Relaxed surfaces of MnIrRh3Ga3 (Fd-3m)

Miller indices refer to the conventional cell with roughly a = 12.1 Å. A slab's termination, or an adsorbate's site, needn't be the most stable one. Unless it was free, the lattice is the bulk crystal's, which may come from another functional.

A (110) slab (24 Ga, 8 Ir, 8 Mn and 24 Rh atoms, net moment 34.3 μB), relaxed in RPBE with the first 32 atoms held:
64
Lattice="8.6547 0 0 0 12.2396 0 0 0 20.8893" pbc="T T F"
Ga 2.164 6.026 5.818
Ga 6.491 6.214 5.818
Ga 2.164 0.067 5.929
Mn 2.164 3.078 5.902
Ga 6.491 3.082 5.866
Ga 2.164 9.158 5.866
Mn 6.491 9.162 5.902
Ga 6.491 12.172 5.929
Rh 4.383 1.529 6.066
Rh 8.599 1.529 6.066
Rh 4.389 4.609 6.094
Rh 8.593 4.609 6.094
Rh 0.062 7.63 6.094
Rh 4.266 7.63 6.094
Rh 0.056 10.711 6.066
Rh 4.272 10.711 6.066
Mn 0 0 8.142
Mn 4.327 0 8.142
Ir 2.164 1.53 8.142
Rh 6.491 1.592 8.142
Ga 0.058 3.019 8.142
Ga 4.269 3.019 8.142
Ir 6.491 4.59 8.142
Rh 2.164 4.651 8.142
Ga 0 6.12 8.142
Ga 4.327 6.12 8.142
Ir 2.164 7.65 8.142
Rh 6.491 7.588 8.142
Ga 4.386 9.221 8.142
Ga 8.596 9.221 8.142
Rh 2.164 10.648 8.142
Ir 6.491 10.71 8.142
Ga 2.164 0.035 10.232
Rh 4.345 4.596 10.237
Rh 8.637 4.596 10.237
Rh 0.018 7.644 10.237
Rh 4.309 7.644 10.237
Ga 6.491 12.205 10.232
Rh 4.33 1.54 10.287
Rh 8.652 1.54 10.287
Mn 2.164 3.059 10.304
Ga 6.491 3.05 10.259
Ga 2.164 6.081 10.345
Ga 6.491 6.158 10.345
Ga 2.164 9.189 10.259
Mn 6.491 9.181 10.304
Rh 0.002 10.699 10.287
Rh 4.325 10.699 10.287
Ir 6.491 1.491 12.298
Ir 2.164 4.518 12.347
Rh 6.491 4.519 12.305
Rh 2.164 7.72 12.305
Ir 6.491 7.722 12.347
Ir 2.164 10.749 12.298
Rh 2.164 1.496 12.361
Rh 6.491 10.743 12.361
Mn 0 6.12 12.541
Mn 4.327 6.12 12.541
Ga 0 0 12.642
Ga 4.327 0 12.642
Ga 0.013 3.081 12.58
Ga 4.314 3.081 12.58
Ga 4.34 9.158 12.58
Ga 8.642 9.158 12.58

A (110) slab with O added as an adsorbate (24 Ga, 8 Ir, 8 Mn, 1 O and 24 Rh atoms, net moment 34.4 μB), relaxed in RPBE with the first 32 atoms held:
65
Lattice="8.6547 0 0 0 12.2396 0 0 0 20.8893" pbc="T T F"
Ga 0 0 5.717
Ga 4.327 0 5.717
Ga 0.014 3.087 5.782
Ga 4.313 3.087 5.782
Mn 0 6.12 5.831
Mn 4.327 6.12 5.831
Ga 4.341 9.152 5.782
Ga 8.641 9.152 5.782
Rh 2.164 1.501 6.011
Ir 6.491 1.488 6.041
Ir 2.164 4.518 6.03
Rh 6.491 4.529 6.042
Rh 2.164 7.71 6.042
Ir 6.491 7.721 6.03
Rh 6.491 10.739 6.011
Ir 2.164 10.751 6.041
Rh 4.371 1.53 8.04
Rh 8.611 1.53 8.04
Ga 2.164 6.079 8.025
Ga 6.491 6.161 8.025
Rh 0.044 10.71 8.04
Rh 4.284 10.71 8.04
Ga 2.164 0.041 8.142
Mn 2.164 3.06 8.084
Ga 6.491 3.06 8.084
Rh 4.371 4.59 8.127
Rh 8.611 4.59 8.127
Rh 0.044 7.65 8.127
Rh 4.284 7.65 8.127
Ga 2.164 9.18 8.084
Mn 6.491 9.18 8.084
Ga 6.491 12.198 8.142
Mn 0.001 0.004 10.225
Mn 4.327 0.004 10.225
Ir 2.164 1.547 10.246
Rh 6.491 1.565 10.197
Ga 0.044 3.031 10.219
Ga 4.283 3.031 10.219
Rh 2.164 4.632 10.231
Ir 6.491 4.607 10.196
Ga 0.003 6.114 10.222
Ga 4.324 6.114 10.222
Ir 2.164 7.648 10.172
Rh 6.491 7.634 10.223
Ga 4.363 9.22 10.215
Ga 8.619 9.22 10.215
Rh 2.164 10.677 10.201
Ir 6.491 10.696 10.246
Rh 4.386 1.535 12.289
Rh 8.596 1.535 12.289
Rh 4.466 4.592 12.27
Rh 8.516 4.592 12.27
Rh 0.073 7.626 12.253
Rh 4.254 7.626 12.253
Rh 0.061 10.717 12.298
Rh 4.267 10.717 12.298
Ga 2.164 0.087 12.436
Ga 6.491 12.173 12.447
Ga 6.491 3.044 12.521
Mn 2.164 3.07 12.499
Ga 6.491 6.22 12.535
Ga 2.164 9.186 12.477
Mn 6.491 9.174 12.481
Ga 2.164 6.115 12.569
O 2.164 4.516 13.648

A (110) slab with O added as an adsorbate (24 Ga, 8 Ir, 8 Mn, 1 O and 24 Rh atoms, net moment 33.4 μB), relaxed in RPBE with the first 32 atoms held:
65
Lattice="8.6547 0 0 0 12.2396 0 0 0 20.8893" pbc="T T F"
Ga 2.164 6.026 5.818
Ga 6.491 6.214 5.818
Ga 2.164 0.067 5.929
Mn 2.164 3.078 5.902
Ga 6.491 3.082 5.866
Ga 2.164 9.158 5.866
Mn 6.491 9.162 5.902
Ga 6.491 12.172 5.929
Rh 4.383 1.529 6.066
Rh 8.599 1.529 6.066
Rh 4.389 4.609 6.094
Rh 8.593 4.609 6.094
Rh 0.062 7.63 6.094
Rh 4.266 7.63 6.094
Rh 0.056 10.711 6.066
Rh 4.272 10.711 6.066
Mn 0 0 8.142
Mn 4.327 0 8.142
Ir 2.164 1.53 8.142
Rh 6.491 1.592 8.142
Ga 0.058 3.019 8.142
Ga 4.269 3.019 8.142
Ir 6.491 4.59 8.142
Rh 2.164 4.651 8.142
Ga 0 6.12 8.142
Ga 4.327 6.12 8.142
Ir 2.164 7.65 8.142
Rh 6.491 7.588 8.142
Ga 4.386 9.221 8.142
Ga 8.596 9.221 8.142
Rh 2.164 10.648 8.142
Ir 6.491 10.71 8.142
Ga 2.168 0.035 10.232
Rh 8.632 4.576 10.241
Rh 0.011 7.652 10.246
Ga 2.167 9.191 10.242
Ga 6.497 12.207 10.228
Rh 0 1.533 10.289
Rh 4.343 1.534 10.286
Mn 2.172 3.053 10.285
Ga 6.494 3.067 10.28
Rh 4.36 4.602 10.251
Ga 6.511 6.156 10.289
Rh 4.319 7.63 10.25
Mn 6.495 9.17 10.325
Rh 0 10.703 10.291
Rh 4.33 10.703 10.29
Ga 2.164 6.072 10.361
Ir 6.5 1.499 12.3
Ir 2.195 4.461 12.345
Rh 2.197 7.758 12.297
Ir 2.147 10.735 12.294
Rh 2.17 1.513 12.353
Rh 6.539 4.635 12.352
Ir 6.541 7.588 12.39
Rh 6.491 10.737 12.362
Mn 0.127 6.107 12.55
Ga 4.379 9.172 12.522
Ga 0.023 0.007 12.625
Ga -0.001 3.093 12.608
Ga 4.359 3.061 12.57
Mn 4.241 6.094 12.585
Ga 8.625 9.122 12.573
Ga 4.307 12.237 12.625
O 5.702 6.172 13.676

A (110) slab (24 Ga, 8 Ir, 8 Mn and 24 Rh atoms, net moment 34.4 μB), relaxed in RPBE with the first 32 atoms held:
64
Lattice="8.6547 0 0 0 12.2396 0 0 0 20.8893" pbc="T T F"
Ga 0 0 5.717
Ga 4.327 0 5.717
Ga 0.014 3.087 5.782
Ga 4.313 3.087 5.782
Mn 0 6.12 5.831
Mn 4.327 6.12 5.831
Ga 4.341 9.152 5.782
Ga 8.641 9.152 5.782
Rh 2.164 1.501 6.011
Ir 6.491 1.488 6.041
Ir 2.164 4.518 6.03
Rh 6.491 4.529 6.042
Rh 2.164 7.71 6.042
Ir 6.491 7.721 6.03
Rh 6.491 10.739 6.011
Ir 2.164 10.751 6.041
Rh 4.371 1.53 8.04
Rh 8.611 1.53 8.04
Ga 2.164 6.079 8.025
Ga 6.491 6.161 8.025
Rh 0.044 10.71 8.04
Rh 4.284 10.71 8.04
Ga 2.164 0.041 8.142
Mn 2.164 3.06 8.084
Ga 6.491 3.06 8.084
Rh 4.371 4.59 8.127
Rh 8.611 4.59 8.127
Rh 0.044 7.65 8.127
Rh 4.284 7.65 8.127
Ga 2.164 9.18 8.084
Mn 6.491 9.18 8.084
Ga 6.491 12.198 8.142
Mn 0 0 10.233
Mn 4.328 0 10.233
Ir 2.164 1.548 10.246
Rh 6.491 1.563 10.2
Ga 0.037 3.028 10.221
Ga 4.29 3.028 10.221
Rh 2.164 4.62 10.222
Ir 6.491 4.598 10.179
Ga 0 6.119 10.221
Ga 4.328 6.119 10.221
Ir 2.164 7.641 10.18
Rh 6.491 7.623 10.223
Ga 4.363 9.212 10.221
Ga 8.619 9.212 10.221
Rh 2.164 10.677 10.202
Ir 6.491 10.691 10.247
Rh 4.39 1.531 12.304
Rh 8.592 1.531 12.304
Rh 4.399 4.612 12.266
Rh 8.583 4.612 12.266
Rh 0.071 7.624 12.267
Rh 4.256 7.624 12.267
Rh 0.063 10.707 12.304
Rh 4.265 10.707 12.304
Ga 2.164 0.071 12.446
Ga 6.491 12.167 12.447
Mn 2.164 3.078 12.48
Ga 6.491 3.081 12.491
Ga 2.164 6.017 12.548
Ga 6.491 6.218 12.547
Ga 2.164 9.156 12.491
Mn 6.491 9.156 12.48
